Relaxed surfaces of N2FOY4Se5BrMg4 (P-1)

Miller indices refer to the conventional cell with roughly a = 6.7 Å, b = 7.7 Å, c = 13.5 Å, alpha = 89.9°, beta = 99.6°, gamma = 89.9°. A slab's termination, or an adsorbate's site, needn't be the most stable one. Unless it was free, the lattice is the bulk crystal's, which may come from another functional.

A (20-3) slab (8 Br, 8 F, 32 Mg, 16 N, 8 O, 40 Se and 32 Y atoms), relaxed in r2SCAN+rVV10 with the first 64 atoms held:
144
Lattice="7.719 0 0 0.1065 30.8575 0 0 0 25.9579" pbc="T T F"
Y 6.653 5.052 11.248
Se 1.051 7.236 11.155
Se 4.818 7.309 11.19
Mg 2.918 9.124 11.208
Y 0.967 20.176 11.228
Br 2.955 22.65 11.219
Se 6.87 22.692 11.186
Y 4.964 20.236 11.336
Y 3.02 4.813 11.397
Mg 6.803 9.066 11.424
Mg 0.955 24.646 11.405
Mg 5.032 24.636 11.426
Se 1.016 11 11.548
Se 3.012 26.506 11.455
Se 6.841 26.581 11.523
Se 4.846 11.075 11.615
Mg 2.826 12.945 11.644
Mg 1.055 28.515 11.646
Y 4.731 1.91 11.673
Mg 6.903 12.935 11.665
Y 2.894 17.345 11.735
Y 1.098 1.672 11.823
Y 6.891 17.405 11.842
Se 0.988 14.889 11.884
Br 4.903 14.931 11.851
Mg 4.939 28.457 11.863
Se 3.04 30.272 11.881
Se 6.807 30.345 11.916
F 6.852 2.769 12.475
N 2.844 2.868 12.45
O 4.86 18.246 12.466
N 1.049 18.374 12.533
N 6.764 5.46 13.425
O 2.953 5.588 13.492
N 4.969 20.966 13.508
F 0.96 21.065 13.483
Se 1.112 24.346 14.042
Y 0.922 6.428 14.116
Br 2.909 8.902 14.107
Se 6.825 8.944 14.074
Y 6.715 22.162 14.135
Se 4.879 24.419 14.077
Mg 2.98 26.234 14.095
Y 4.919 6.488 14.223
Mg 0.91 10.898 14.293
Mg 4.987 10.888 14.314
Se 2.967 12.758 14.342
Y 3.082 21.923 14.285
Mg 6.865 26.176 14.312
Se 6.796 12.833 14.41
Se 1.078 28.11 14.435
Mg 1.009 14.767 14.534
Se 4.907 28.185 14.503
Mg 2.887 30.055 14.532
Y 2.848 3.597 14.622
Y 4.792 19.02 14.561
Mg 6.964 30.045 14.553
Br 4.858 1.183 14.739
Y 6.846 3.657 14.73
Y 1.159 18.781 14.71
Se 0.943 1.141 14.771
Mg 4.894 14.709 14.75
Se 2.995 16.524 14.768
Se 6.762 16.597 14.803
O 2.899 2.141 7.82
N 6.746 2.066 7.831
F 0.845 17.431 7.904
N 4.938 17.572 7.961
Se 1.093 20.908 8.145
Br 2.896 5.582 8.183
Se 6.797 5.644 8.161
Se 4.876 21.058 8.202
Y 0.894 2.994 8.354
Y 4.89 3.053 8.437
Y 6.687 18.783 8.392
Se 2.939 9.369 8.498
Y 3.049 18.531 8.508
Mg 2.966 22.757 8.461
Mg 0.859 7.488 8.609
Mg 4.995 7.476 8.625
Se 6.788 9.479 8.586
Mg 6.866 22.686 8.616
Se 1.067 24.686 8.592
Se 4.904 24.874 8.624
Br 4.924 28.67 8.629
Se 2.926 13.181 8.817
Se 1.065 28.578 8.766
Y 2.82 0.306 8.917
Mg 0.985 11.303 8.884
Se 6.766 13.224 8.907
Y 4.768 15.692 8.887
Mg 2.871 26.599 8.862
Mg 6.966 26.595 8.895
Y 6.807 0.291 8.98
Mg 4.871 11.292 8.962
Y 1.14 15.444 9.102
O 4.752 1.092 9.647
N 2.861 16.547 9.632
N 1.012 1.202 9.71
F 6.873 16.411 9.74
N 6.815 19.196 10.542
F 0.895 3.946 10.595
N 4.904 3.857 10.626
O 2.995 19.309 10.598
N 2.909 19.977 15.332
O 4.818 4.524 15.36
N 0.997 4.638 15.416
F 6.917 19.888 15.363
F 0.94 7.422 16.218
N 6.8 22.631 16.248
N 4.952 7.287 16.326
O 3.06 22.741 16.311
Y 6.673 8.39 16.856
Mg 2.941 12.541 16.996
Y 1.005 23.543 16.978
Y 4.993 23.528 17.041
Y 3.045 8.142 17.071
Se 1.047 10.609 17.051
Se 4.886 10.652 17.141
Mg 6.827 12.53 17.074
Mg 0.953 28.096 17.063
Mg 5.048 28.092 17.096
Se 6.854 26.113 17.192
Mg 0.946 1.148 17.342
Mg 6.953 16.345 17.349
Mg 2.818 16.357 17.333
Br 2.995 26.021 17.329
Se 3.015 29.817 17.334
Y 4.763 5.303 17.45
Se 1.024 14.355 17.372
Se 6.852 30.005 17.366
Mg 4.846 1.076 17.496
Se 4.874 14.464 17.46
Y 2.922 20.78 17.521
Y 1.125 5.05 17.566
Y 6.918 20.839 17.604
Se 2.936 2.776 17.756
Se 6.719 2.925 17.813
Se 1.016 18.19 17.797
Br 4.917 18.252 17.775
N 2.874 6.261 17.997
F 6.967 6.402 18.054
O 4.914 21.692 18.138
N 1.067 21.768 18.127

A (122) slab (8 Br, 8 F, 32 Mg, 16 N, 8 O, 40 Se and 32 Y atoms), relaxed in r2SCAN+rVV10 with the first 66 atoms held:
144
Lattice="15.4176 0 0 -1.8738 15.4444 0 0 0 25.9515" pbc="T T F"
N 2.854 6.51 10.666
Mg 0.988 1.261 11.236
Se 2.956 3.056 11.179
Br 6.787 3.136 11.223
Se 10.56 3.119 11.162
Se 14.462 3.113 11.158
Y 8.704 5.64 11.241
Y 1.1 5.296 11.272
Y 4.82 5.587 11.281
Mg 4.707 1.113 11.414
Mg 8.794 1.146 11.395
Mg 12.541 1.301 11.408
Y 12.491 5.493 11.436
Se 0.958 14.682 11.524
Se 8.766 14.666 11.49
Se 12.663 14.769 11.539
Y 3.004 8.513 11.627
Mg 10.787 12.894 11.649
Se 4.855 14.785 11.573
Mg 2.954 12.706 11.656
Mg 6.701 12.861 11.668
Y 6.791 8.367 11.822
Y 10.675 8.42 11.782
Y -1.023 8.711 11.791
Br 8.707 10.871 11.84
Mg -0.911 12.746 11.827
Se 1.033 10.894 11.905
Se 4.934 10.887 11.901
Se 12.539 10.95 11.884
N 12.641 7.496 12.397
O 4.851 7.511 12.525
N 8.732 7.455 12.518
F 0.924 7.597 12.468
O 4.86 4.808 13.427
N 0.979 4.864 13.433
F 8.786 4.721 13.483
N 12.487 4.822 13.555
Se 8.678 1.425 14.047
Br 1.003 1.448 14.112
Se 4.776 1.431 14.05
Se 12.589 1.368 14.068
Y 2.919 3.952 14.129
Mg 8.747 15.017 14.125
Y 10.733 3.607 14.16
Y 14.453 3.898 14.169
Y 6.706 3.805 14.324
Mg 1.135 14.902 14.284
Mg 12.467 14.869 14.303
Mg 4.882 15.057 14.296
Se 2.981 12.978 14.378
Se 10.591 12.994 14.413
Se 6.878 13.081 14.427
Y 12.637 6.825 14.515
Mg 12.587 11.018 14.544
Mg 5.003 11.206 14.537
Se -0.929 13.096 14.462
Mg 0.916 11.173 14.556
Y 1.007 6.678 14.711
Y 4.89 6.732 14.671
Y 8.61 7.023 14.68
Br 2.923 9.183 14.728
Mg 8.722 11.057 14.715
Se -0.85 9.199 14.789
Se 10.666 9.205 14.793
Se 6.755 9.262 14.772
N 6.856 5.808 15.285
O 1.055 8.222 7.831
N 12.551 8.217 7.836
F 5.055 8.352 7.904
N 8.643 8.296 7.957
Se 8.751 4.743 8.122
Se 4.845 4.866 8.112
Se 0.933 4.764 8.169
Br 12.575 4.757 8.238
Y 6.927 7.032 8.386
Y 10.614 7.326 8.419
Y 14.487 7.366 8.361
Se 0.971 0.831 8.504
Se 12.489 1.059 8.532
Mg 6.771 3.064 8.456
Y 2.87 7.202 8.538
Se 8.633 0.934 8.616
Se 4.884 1.067 8.632
Mg 10.472 2.863 8.633
Mg 14.604 2.881 8.61
Mg 2.947 3.132 8.578
Br -0.854 12.519 8.64
Se 2.922 12.641 8.796
Se 10.72 12.629 8.82
Y 12.601 10.028 8.942
Y 8.823 10.147 8.874
Se 6.816 12.576 8.868
Mg 4.885 14.508 8.93
Mg 8.747 14.478 8.86
Mg 1.169 14.669 8.903
Mg 12.426 14.652 8.905
Y 1.023 10.061 8.966
Y 4.744 10.364 9.065
N 3.037 9.238 9.575
N -0.866 9.171 9.684
O 10.631 9.267 9.726
F 6.737 9.41 9.741
N 6.759 6.568 10.538
F 14.573 6.411 10.603
O 10.64 6.495 10.555
F 10.555 5.908 15.349
N 2.951 5.751 15.414
O 14.487 5.823 15.396
F 2.974 2.909 16.21
O 14.497 3.052 16.226
N 10.576 3.148 16.268
N 6.673 3.081 16.376
Y 4.966 1.954 16.886
Y 8.687 2.258 16.985
Y 12.526 2.29 17.009
Mg 6.667 13.094 17.048
Mg 10.828 13.11 17.047
Mg 2.951 13.255 17.021
Y 0.887 2.171 17.077
Mg -0.911 13.284 17.092
Se 12.534 15.134 17.131
Se 1.021 15.187 17.083
Se 4.914 15.121 17.155
Mg 10.524 9.438 17.341
Mg -0.762 9.455 17.319
Se 4.826 11.252 17.32
Se 1.077 11.385 17.335
Br 8.69 15.244 17.312
Y 6.84 5.117 17.413
Mg 6.763 9.186 17.373
Se 12.638 11.259 17.419
Se 8.739 11.487 17.448
Y 14.514 4.992 17.532
Mg 2.939 9.254 17.495
Y 10.641 4.953 17.591
Y 2.783 5.287 17.565
Br 12.553 7.562 17.713
Se 4.865 7.452 17.839
Se 0.959 7.575 17.83
Se 8.777 7.554 17.782
N 1.067 4.023 17.994
F 4.655 3.967 18.048
O 8.656 4.096 18.121
N 12.577 4.101 18.115

A (10-1) slab (4 Br, 4 F, 16 Mg, 8 N, 4 O, 20 Se and 16 Y atoms), relaxed in r2SCAN+rVV10 with the first 28 atoms held:
72
Lattice="7.719 0 0 0.0452 14.0478 0 0 0 28.4156" pbc="T T F"
Se 1.016 9.576 11.943
Se 4.846 9.635 12.025
Mg 2.826 11.459 12.437
Mg 6.903 11.445 12.456
N 6.764 3.768 12.641
O 2.953 3.879 12.733
Br 4.903 13.36 13.048
Se 0.988 13.313 13.071
Y 2.848 1.699 13.43
Y 6.846 1.736 13.548
Y 0.922 4.574 13.516
Y 4.919 4.61 13.634
Br 2.909 6.997 14.016
Se 6.825 7.044 13.993
O 4.815 2.43 14.331
N 1.004 2.541 14.423
Mg 0.91 8.912 14.608
Mg 4.987 8.897 14.627
Se 2.967 10.721 15.039
Se 6.796 10.781 15.121
Mg 1.009 12.648 15.64
Mg 4.894 12.547 15.84
N 4.923 4.878 15.91
F 0.915 4.98 15.906
Se 2.949 0.272 16.23
Se 6.717 0.336 16.28
Y 4.747 2.757 16.54
Y 1.114 2.493 16.637
Se 6.811 5.182 7.585
Mg 0.723 6.899 8.416
Mg 5.154 6.879 8.426
Se 2.94 8.507 8.5
Se 6.786 8.878 8.76
Mg 0.974 10.508 9.446
Mg 4.871 10.481 9.52
F 0.824 2.57 9.728
Se 2.92 12.269 9.699
N 4.847 2.687 9.794
Se 6.759 12.361 9.825
Y 4.721 0.661 10.31
Y 6.618 3.799 10.311
Y 1.075 0.387 10.471
Y 2.972 3.475 10.532
Se 1.085 5.953 10.806
Se 4.8 6.033 10.868
Mg 2.926 7.807 11.052
N 2.811 1.33 11.222
F 6.819 1.205 11.278
Mg 6.794 7.709 11.385
Y 3.017 5.612 16.775
Y 6.663 5.956 16.782
Se 1.047 8.15 17.193
Se 4.849 8.217 17.269
N 2.866 3.495 17.436
F 6.877 3.466 17.515
Mg 6.808 9.993 17.624
Mg 2.94 10.004 17.654
Se 1.009 11.666 18.357
Se 4.879 11.78 18.464
Mg 2.817 13.599 18.693
Mg 6.946 13.599 18.709
O 2.994 5.893 18.922
N 6.752 5.976 18.995
Se 0.974 1.257 19.526
Br 4.883 1.318 19.519
Y 2.861 3.707 19.736
Y 1.07 6.553 19.827
Y 6.869 3.863 19.864
Y 4.809 6.505 19.885
O 4.826 4.497 20.536
N 1.047 4.59 20.556
Br 2.984 8.456 21.071

A (10-2) slab (4 Br, 4 F, 16 Mg, 8 N, 4 O, 20 Se and 16 Y atoms), relaxed in r2SCAN+rVV10 with the first 21 atoms held:
72
Lattice="7.719 0 0 0.0613 17.3516 0 0 0 25.4244" pbc="T T F"
Y 4.903 3.53 10.839
Y 2.832 0.746 11.713
Y 6.829 0.823 11.81
Br 4.903 15.736 12.23
O 4.799 1.756 12.285
N 0.988 1.893 12.329
Se 0.988 15.701 12.269
Mg 2.826 13.744 12.357
Mg 6.903 13.738 12.379
Mg 2.918 9.903 12.562
Se 1.016 11.81 12.585
Se 4.846 11.895 12.639
F 0.899 4.704 12.819
Se 1.051 8.033 12.824
Se 4.818 8.111 12.846
Mg 6.803 9.882 12.785
N 4.907 4.611 12.859
Y 6.653 5.895 13.279
Y 3.02 5.684 13.466
Y 4.731 2.868 14.221
Y 1.098 2.657 14.408
Se 1.062 3.37 7.545
Se 4.714 3.649 7.695
F 0.758 0.022 7.887
N 4.866 0.206 7.93
Mg 6.831 4.748 7.96
Y 6.61 1.486 8.196
Y 3.021 1.333 8.315
Y 4.751 15.935 9.203
Y 1.14 15.774 9.427
Se 2.912 13.46 9.546
Se 6.762 13.538 9.619
Se 2.945 9.72 9.823
N 2.853 16.928 9.792
Se 6.786 9.824 9.929
Mg 0.956 11.703 9.882
F 6.869 16.839 9.918
Mg 4.882 11.706 9.967
Se 6.831 6.102 10.11
N 6.758 2.384 10.249
O 2.951 2.456 10.287
Br 2.89 5.964 10.25
Mg 4.912 7.938 10.286
Mg 0.964 7.968 10.281
Y 0.957 3.408 10.68
Se 2.927 0.348 14.79
Se 6.697 0.559 14.823
N 2.848 3.936 14.823
F 6.865 3.866 14.855
Se 6.762 14.061 15.076
Mg 0.907 16.052 15.054
Mg 0.824 12.129 15.205
Mg 5.033 12.1 15.206
N 6.731 6.703 15.275
O 2.994 6.823 15.328
Se 2.959 13.751 15.402
Mg 5.012 16.106 15.396
Se 6.796 10.236 15.674
Y 0.943 7.715 15.847
Br 2.931 10.169 15.793
Y 4.922 7.711 15.918
Y 2.855 5.098 16.848
Y 6.849 5.174 16.921
O 4.847 6.118 17.315
N 1 6.182 17.285
Mg 2.662 0.77 17.373
Mg 6.865 0.84 17.405
Se 0.948 2.685 17.545
Br 4.879 2.767 17.463
Mg 2.948 14.99 17.609
Se 0.865 16.201 17.772
Se 4.81 16.537 18.001
